Relaxed surfaces of BaSr2Ru2Fe4Ge6 (I4/mmm)

Miller indices refer to the conventional cell with roughly a = 4.3 Å, c = 32.7 Å. A slab's termination, or an adsorbate's site, needn't be the most stable one. Unless it was free, the lattice is the bulk crystal's, which may come from another functional.

A (001) slab (2 Ba, 8 Fe, 12 Ge, 4 Ru and 4 Sr atoms, net moment 1.2 μB), relaxed in r2SCAN:
30
Lattice="6.023 0 0 0 6.023 0 0 0 32.3662" pbc="T T F"
Ba 0 0 8.2
Ge 3.012 0 9.661
Ge 0 3.012 9.663
Fe 4.493 1.529 10.817
Fe 1.53 4.494 10.817
Fe 1.542 1.542 10.91
Fe 4.481 4.481 10.91
Ge 0 0 12.016
Ge 3.012 3.012 12.127
Sr 3.012 0 13.563
Sr 0 3.012 13.556
Ge 0 0 15.03
Ge 3.012 3.012 15.049
Ru 1.499 1.505 16.187
Ru 4.524 1.506 16.179
Ru 1.499 4.517 16.179
Ru 4.524 4.518 16.187
Ge 3.012 0 17.317
Ge 0 3.012 17.336
Sr 0 0 18.81
Sr 3.012 3.012 18.803
Ge 3.012 0 20.239
Ge 0 3.012 20.351
Fe 1.53 1.483 21.55
Fe 4.481 1.47 21.456
Fe 4.493 4.54 21.55
Fe 1.542 4.553 21.456
Ge 0 0 22.703
Ge 3.012 3.012 22.705
Ba 0 3.012 24.166

A (001) slab (1 Ba, 4 Fe, 6 Ge, 2 Ru and 2 Sr atoms, net moment 0.4 μB), relaxed in r2SCAN with the first 5 atoms held:
15
Lattice="4.2589 0 0 0 4.2589 0 0 0 30.5571" pbc="T T F"
Ge 2.129 2.129 13.228
Ru 2.129 0 14.374
Ru 0 2.129 14.374
Ge 0 0 15.52
Sr 2.129 2.129 16.969
Ge 0 0 8.006
Fe 2.129 0 9.058
Fe 0 2.129 9.059
Ge 2.129 2.129 10.246
Sr 0 0 11.762
Ge 0 0 18.464
Fe 2.129 0 19.724
Fe 0 2.129 19.717
Ge 2.129 2.129 20.934
Ba 0 0 22.411
